Relaxed structures: R-3m PdCoO2(0001) on Pnma TiSi(001)

7 cells of PdCoO2(0001) on 2 of TiSi(001), with [5-4-10] along [010]; the film is strained by +0.7% and −2.7% in the plane and +0.6% along its normal. The learned potential PET-MAD placed the film on the substrate, for up to three pairs of terminations. DFT then relaxed up to 6 Å on each side of the interface, with the rest of the substrate held and the rest of the film rigid, and the same atoms of each slab alone.

The interface (14 Co, 28 O, 14 Pd, 20 Si and 20 Ti atoms), relaxed in r2SCAN+rVV10:
96
Lattice="-7.2539 0 0 -3.6269 -6.4998 0 0 0 35.84" pbc="T T F"
Si -8.162 -6.284 6.503
Si -4.535 -6.284 6.503
Ti -6.35 -4.592 6.601
Ti -2.723 -4.592 6.601
Si -8.163 -2.946 7.427
Si -4.536 -2.946 7.427
Ti -6.349 -1.117 7.662
Ti -2.722 -1.117 7.662
Ti -8.162 -5.337 8.95
Ti -4.535 -5.337 8.95
Si -6.348 -3.519 8.985
Si -2.721 -3.519 8.985
Ti -8.161 -2.097 10.11
Ti -4.534 -2.097 10.11
Si -6.348 -0.286 10.061
Si -2.721 -0.286 10.061
Ti -6.347 -4.393 11.398
Ti -2.72 -4.393 11.398
Si -8.161 -6.214 11.481
Si -4.534 -6.214 11.481
Si -8.161 -2.964 12.531
Si -4.534 -2.964 12.531
Ti -6.356 -1.141 12.617
Ti -2.712 -1.147 12.611
Ti -4.532 -5.369 13.863
Ti -8.164 -5.338 13.865
Si -6.347 -3.53 13.967
Si -2.724 -3.541 13.994
Si -2.817 -0.253 15.049
Ti -8.166 -2.105 15.14
Si -6.251 -0.256 15.076
Ti -4.54 -2.159 15.161
Si -4.537 -6.202 16.301
Ti -6.404 -4.391 16.35
Ti -2.694 -4.42 16.432
Ti -2.591 -1.23 17.445
Ti -6.399 -1.16 17.519
Si -4.538 -3.006 17.558
Si -8.027 -5.771 17.741
Si -8.141 -3.09 17.666
Pd -4.758 -5.337 18.448
Pd -2.791 -3.341 19.288
Pd -9.536 -6.062 19.505
Pd -7.255 -4.272 19.472
Pd -8.012 -1.511 19.52
Pd -5.37 -2.353 19.577
Pd -3.362 -0.466 19.58
O -9.525 -6.077 21.613
O -4.848 -5.152 21.603
O -7.416 -4.219 21.606
O -2.777 -3.294 21.554
O -5.371 -2.353 21.649
O -7.957 -1.419 21.618
O -3.281 -0.503 21.651
Co -3.835 -6.379 22.578
Co -6.396 -5.459 22.587
Co -9.002 -4.53 22.559
Co -4.336 -3.621 22.565
Co -6.931 -2.677 22.594
Co -2.27 -1.758 22.581
Co -4.863 -0.816 22.6
O -3.311 -4.849 23.544
O -8.506 -3.005 23.547
O -7.985 -5.769 23.555
O -5.901 -3.922 23.556
O -3.834 -2.071 23.555
O -6.432 -1.136 23.561
O -1.763 -0.216 23.561
Pd -7.976 -5.778 25.548
Pd -3.313 -4.85 25.548
Pd -5.904 -3.921 25.548
Pd -8.494 -2.993 25.548
Pd -3.831 -2.064 25.548
Pd -6.422 -1.136 25.548
Pd -1.759 -0.207 25.548
O -7.97 -5.777 27.511
O -3.307 -4.848 27.511
O -5.897 -3.92 27.511
O -8.488 -2.991 27.511
O -3.825 -2.062 27.511
O -6.415 -1.134 27.511
O -1.752 -0.205 27.511
Co -9.539 -6.094 28.51
Co -4.876 -5.166 28.51
Co -7.467 -4.237 28.51
Co -2.804 -3.309 28.51
Co -5.394 -2.38 28.51
Co -7.985 -1.452 28.51
Co -3.322 -0.523 28.51
O -3.85 -6.409 29.388
O -6.441 -5.48 29.388
O -9.031 -4.552 29.388
O -4.368 -3.623 29.388
O -6.959 -2.695 29.388
O -2.296 -1.766 29.388
O -4.886 -0.838 29.388

The strained slab of R-3m PdCoO2(0001) alone (14 Co, 28 O and 14 Pd atoms), relaxed in r2SCAN+rVV10:
56
Lattice="-7.2539 0 0 -3.6269 -6.4998 0 0 0 23.04" pbc="T T F"
Pd -9.528 -6.082 6.589
Pd -4.865 -5.154 6.588
Pd -7.456 -4.225 6.588
Pd -2.793 -3.297 6.588
Pd -5.383 -2.368 6.588
Pd -7.974 -1.44 6.589
Pd -3.311 -0.511 6.588
O -9.51 -6.076 8.647
O -4.848 -5.147 8.647
O -7.438 -4.219 8.647
O -2.775 -3.29 8.647
O -5.366 -2.361 8.647
O -7.956 -1.433 8.647
O -3.293 -0.504 8.647
Co -3.824 -6.394 9.616
Co -6.415 -5.465 9.616
Co -9.006 -4.537 9.616
Co -4.343 -3.608 9.616
Co -6.933 -2.68 9.616
Co -2.27 -1.751 9.616
Co -4.861 -0.823 9.616
O -7.983 -5.783 10.591
O -3.32 -4.855 10.591
O -5.91 -3.926 10.591
O -8.501 -2.998 10.591
O -3.838 -2.069 10.591
O -6.429 -1.141 10.591
O -1.765 -0.212 10.591
Pd -7.981 -5.783 12.593
Pd -3.318 -4.855 12.593
Pd -5.908 -3.926 12.593
Pd -8.499 -2.998 12.593
Pd -3.836 -2.069 12.593
Pd -6.426 -1.14 12.593
Pd -1.763 -0.212 12.593
O -7.974 -5.781 14.556
O -3.311 -4.853 14.556
O -5.902 -3.924 14.556
O -8.493 -2.996 14.556
O -3.829 -2.067 14.556
O -6.42 -1.139 14.556
O -1.757 -0.21 14.556
Co -9.544 -6.099 15.555
Co -4.881 -5.17 15.555
Co -7.471 -4.242 15.555
Co -2.808 -3.313 15.555
Co -5.399 -2.385 15.555
Co -7.989 -1.456 15.555
Co -3.326 -0.528 15.555
O -3.855 -6.414 16.433
O -6.446 -5.485 16.433
O -9.036 -4.556 16.433
O -4.373 -3.628 16.433
O -6.964 -2.699 16.433
O -2.3 -1.771 16.433
O -4.891 -0.842 16.433

The interface (14 Co, 28 O, 14 Pd, 20 Si and 20 Ti atoms), relaxed in r2SCAN+rVV10:
96
Lattice="-7.2539 0 0 -3.6269 -6.4998 0 0 0 35.84" pbc="T T F"
Si -8.162 -6.284 6.594
Si -4.535 -6.284 6.594
Ti -6.35 -4.592 6.692
Ti -2.723 -4.592 6.692
Si -8.163 -2.946 7.519
Si -4.536 -2.946 7.519
Ti -6.349 -1.117 7.754
Ti -2.722 -1.117 7.754
Ti -8.162 -5.337 9.042
Ti -4.535 -5.337 9.042
Si -6.348 -3.519 9.076
Si -2.721 -3.519 9.076
Ti -8.161 -2.097 10.201
Ti -4.534 -2.097 10.201
Si -6.348 -0.286 10.153
Si -2.721 -0.286 10.153
Ti -6.347 -4.393 11.489
Ti -2.72 -4.393 11.489
Si -8.161 -6.214 11.572
Si -4.534 -6.214 11.572
Si -8.161 -2.964 12.622
Si -4.534 -2.964 12.622
Ti -6.348 -1.15 12.706
Ti -2.721 -1.157 12.707
Ti -8.148 -5.356 14.001
Ti -4.549 -5.354 13.987
Si -6.345 -3.516 14.027
Si -2.719 -3.549 14.102
Si -6.345 -0.28 15.115
Si -2.723 -0.315 15.114
Ti -8.149 -2.094 15.202
Ti -4.535 -2.125 15.24
Ti -6.402 -4.405 16.332
Si -8.148 -6.247 16.595
Si -4.551 -6.162 16.561
Ti -2.65 -4.427 16.555
Si -8.077 -3.07 17.649
Si -4.629 -3.258 17.683
Ti -6.377 -1.176 17.683
Ti -2.696 -1.147 17.766
O -6.961 -6.02 19.332
O -9.601 -4.965 19.336
O -4.878 -3.931 19.278
O -7.601 -3.124 19.33
O -0.762 -0.399 19.327
O -5.477 -1.26 19.405
O -2.874 -2.15 19.471
Co -8.568 -6.21 20.349
Co -3.894 -5.293 20.321
Co -6.496 -4.394 20.323
Co -9.119 -3.464 20.407
Co -7.045 -1.586 20.423
Co -2.339 -0.647 20.449
Co -4.438 -2.483 20.452
O -5.458 -5.575 21.32
O -8.043 -4.701 21.31
O -6.023 -2.863 21.341
O -6.526 -0.021 21.331
O -3.425 -3.776 21.354
O -1.334 -1.923 21.393
O -3.932 -0.941 21.385
Pd -5.471 -5.601 23.344
Pd -8.058 -4.697 23.341
Pd -6.518 -0.039 23.347
Pd -3.405 -3.766 23.357
Pd -6 -2.844 23.353
Pd -1.327 -1.91 23.372
Pd -3.924 -0.965 23.369
O -5.472 -5.619 25.348
O -8.062 -4.69 25.348
O -3.399 -3.761 25.348
O -5.99 -2.833 25.348
O -1.327 -1.904 25.348
O -3.917 -0.976 25.348
O -6.508 -0.047 25.348
Co -7.041 -5.936 26.316
Co -9.632 -5.008 26.316
Co -4.968 -4.079 26.316
Co -7.559 -3.151 26.316
Co -2.896 -2.222 26.316
Co -5.487 -1.293 26.316
Co -0.823 -0.365 26.316
O -8.609 -6.253 27.266
O -3.946 -5.325 27.266
O -6.537 -4.396 27.266
O -9.127 -3.467 27.266
O -4.464 -2.539 27.266
O -7.055 -1.61 27.266
O -2.391 -0.682 27.266
Pd -8.593 -6.261 29.338
Pd -3.93 -5.333 29.338
Pd -6.52 -4.404 29.338
Pd -9.111 -3.476 29.338
Pd -4.448 -2.547 29.338
Pd -7.038 -1.618 29.338
Pd -2.375 -0.69 29.338

The strained slab of R-3m PdCoO2(0001) alone (14 Co, 28 O and 14 Pd atoms), relaxed in r2SCAN+rVV10:
56
Lattice="-7.2539 0 0 -3.6269 -6.4998 0 0 0 23.04" pbc="T T F"
O -6.969 -5.988 6.573
O -9.559 -5.059 6.573
O -4.896 -4.131 6.573
O -7.487 -3.202 6.573
O -2.823 -2.274 6.573
O -5.415 -1.345 6.573
O -0.751 -0.417 6.573
Co -8.533 -6.303 7.464
Co -3.869 -5.375 7.464
Co -6.46 -4.446 7.464
Co -9.051 -3.518 7.464
Co -4.388 -2.589 7.464
Co -6.978 -1.661 7.464
Co -2.315 -0.732 7.464
O -5.438 -5.693 8.463
O -8.029 -4.765 8.463
O -3.366 -3.836 8.463
O -5.956 -2.908 8.463
O -1.293 -1.979 8.463
O -3.883 -1.051 8.463
O -6.474 -0.122 8.463
Pd -5.433 -5.69 10.441
Pd -8.024 -4.762 10.441
Pd -3.36 -3.833 10.441
Pd -5.951 -2.905 10.441
Pd -1.288 -1.976 10.441
Pd -3.878 -1.047 10.441
Pd -6.469 -0.119 10.441
O -5.43 -5.689 12.444
O -8.021 -4.761 12.444
O -3.358 -3.832 12.444
O -5.949 -2.903 12.444
O -1.285 -1.975 12.444
O -3.876 -1.046 12.444
O -6.467 -0.118 12.444
Co -7 -6.007 13.412
Co -9.59 -5.078 13.412
Co -4.927 -4.149 13.412
Co -7.518 -3.221 13.412
Co -2.855 -2.292 13.412
Co -5.445 -1.364 13.412
Co -0.782 -0.435 13.412
O -8.568 -6.324 14.362
O -3.905 -5.395 14.362
O -6.495 -4.467 14.362
O -9.086 -3.538 14.362
O -4.423 -2.61 14.362
O -7.013 -1.681 14.362
O -2.35 -0.752 14.362
Pd -8.552 -6.332 16.434
Pd -3.888 -5.403 16.434
Pd -6.479 -4.474 16.434
Pd -9.07 -3.546 16.434
Pd -4.407 -2.617 16.434
Pd -6.997 -1.689 16.434
Pd -2.334 -0.76 16.434
